Relaxed crystal structures

MoZn4In7Sn4P16 (P-4), relaxed in r2SCAN:
{"group": "P-4", "cell": {"a": 8.129, "c": 11.562}, "sites": [["Mo", "1a", 0, 0, 0], ["In", "1b", 0, 0, 0.5], ["In", "1c", 0.5, 0.5, 0], ["In", "1d", 0.5, 0.5, 0.5], ["In", "2g", 0, 0.5, 0.0026], ["In", "2g", 0, 0.5, 0.4993], ["Zn", "4h", 0.2478, 0.247, 0.7521], ["Sn", "4h", 0.2502, 0.248, 0.2485], ["P", "4h", 0.0103, 0.2348, 0.879], ["P", "4h", 0.5105, 0.749, 0.8682], ["P", "4h", 0.5127, 0.2483, 0.3675], ["P", "4h", 0.0098, 0.7503, 0.3686]]}

MoZn4In8Sn3P16 (P-4m2), relaxed in r2SCAN:
{"group": "P-4m2", "cell": {"a": 8.148, "c": 11.51}, "sites": [["Mo", "1a", 0, 0, 0], ["Sn", "1b", 0.5, 0.5, 0], ["Sn", "2g", 0, 0.5, 0.4997], ["Zn", "1d", 0, 0, 0.5], ["Zn", "1c", 0.5, 0.5, 0.5], ["Zn", "2g", 0, 0.5, 0.9987], ["In", "8l", 0.2488, 0.2483, 0.248], ["P", "4j", 0.2471, 0, 0.1116], ["P", "4k", 0.2396, 0.5, 0.1182], ["P", "4j", 0.2397, 0, 0.6192], ["P", "4k", 0.2591, 0.5, 0.6205]]}

TcZn3In8Sn4P16 (P-4m2), relaxed in r2SCAN:
{"group": "P-4m2", "cell": {"a": 8.191, "c": 11.527}, "sites": [["Tc", "1a", 0, 0, 0], ["Zn", "1b", 0.5, 0.5, 0], ["Zn", "2g", 0, 0.5, 0.501], ["Sn", "1d", 0, 0, 0.5], ["Sn", "1c", 0.5, 0.5, 0.5], ["Sn", "2g", 0, 0.5, -0.0016], ["In", "8l", 0.2482, 0.251, 0.2491], ["P", "4j", 0.2277, 0, 0.1146], ["P", "4k", 0.2593, 0.5, 0.1182], ["P", "4j", 0.2603, 0, 0.6182], ["P", "4k", 0.2388, 0.5, 0.6205]]}

MoZn4In8Sn3P15O (Pm), relaxed in r2SCAN:
{"group": "Pm", "cell": {"a": 8.191, "b": 8.073, "c": 11.446, "beta": 90.91}, "sites": [["Mo", "1a", 1.0356, 0, 1.0214], ["Sn", "1b", 0.5036, 0.5, 0.0041], ["Sn", "1a", 0.4995, 0, 0.5039], ["Sn", "1b", 0.0011, 0.5, 0.4998], ["Zn", "1a", -0.0024, 0, 0.5029], ["Zn", "1b", 0.4948, 0.5, 0.4964], ["Zn", "1a", 0.5641, 0, -0.0211], ["Zn", "1b", -0.0016, 0.5, -0.0058], ["In", "2c", 0.2376, 0.2401, 0.2471], ["In", "2c", 0.7438, 0.246, 0.246], ["In", "2c", 0.2405, 0.2485, 0.7537], ["In", "2c", 0.7589, 0.2513, 0.7571], ["O", "1a", 0.2, 0, 0.1428], ["P", "1a", 0.7772, 0, 0.1125], ["P", "2c", 0.007, 0.2389, 0.8968], ["P", "1b", 0.7649, 0.5, 0.1188], ["P", "1b", 0.2395, 0.5, 0.1164], ["P", "2c", 0.4998, 0.2429, 0.8805], ["P", "1a", 0.7615, 0, 0.6227], ["P", "1a", 0.2405, 0, 0.6191], ["P", "2c", 0.494, 0.2541, 0.3756], ["P", "1b", 0.2612, 0.5, 0.6203], ["P", "1b", 0.7415, 0.5, 0.6185], ["P", "2c", -0.0064, 0.2372, 0.3804]]}

MoZn4In7Sn4P15Cl (P1), relaxed in r2SCANh:
{"group": "P1", "cell": {"a": 8.218, "b": 8.134, "c": 11.437, "alpha": 89.05, "beta": 89.87, "gamma": 88.12}, "sites": [["Mo", "1a", -0.0141, 1.0458, -0.0216], ["In", "1a", -0.0104, -0.0024, 0.5003], ["In", "1a", 0.504, 0.4971, -0.0038], ["In", "1a", 0.5175, 0.4931, 0.5054], ["In", "1a", 0.013, 0.5672, 0.0281], ["In", "1a", 0.4842, -0.0014, 0.0043], ["In", "1a", -0.0061, 0.4948, 0.5059], ["In", "1a", 0.4973, -0.0006, 0.5012], ["Zn", "1a", 0.2968, 0.2589, 0.7305], ["Zn", "1a", 0.7485, 0.7294, 0.7466], ["Zn", "1a", 0.2505, 0.7608, 0.2575], ["Zn", "1a", 0.7564, 0.2449, 0.2445], ["Sn", "1a", 0.2475, 0.2486, 0.2493], ["Sn", "1a", 0.749, 0.7568, 0.2498], ["Sn", "1a", 0.2483, 0.7589, 0.7543], ["Sn", "1a", 0.7783, 0.1952, 0.7792], ["Cl", "1a", 0.1121, 0.3054, 0.9135], ["P", "1a", 0.9838, 0.787, 0.8732], ["P", "1a", 0.2186, 0.9945, 0.1238], ["P", "1a", 0.7595, 0.0082, 0.1145], ["P", "1a", 0.5068, 0.7521, 0.869], ["P", "1a", 0.5006, 0.2453, 0.869], ["P", "1a", 0.7538, 0.4966, 0.13], ["P", "1a", 0.2686, 0.5207, 0.1424], ["P", "1a", 0.5113, 0.2475, 0.3648], ["P", "1a", 0.4942, 0.7505, 0.3722], ["P", "1a", 0.2537, 0.5057, 0.6269], ["P", "1a", 0.7602, 0.4705, 0.6495], ["P", "1a", 0.005, 0.7466, 0.3713], ["P", "1a", 0.9905, 0.2514, 0.369], ["P", "1a", 0.7425, 0.9732, 0.6293], ["P", "1a", 0.2417, 0.0167, 0.6297]]}
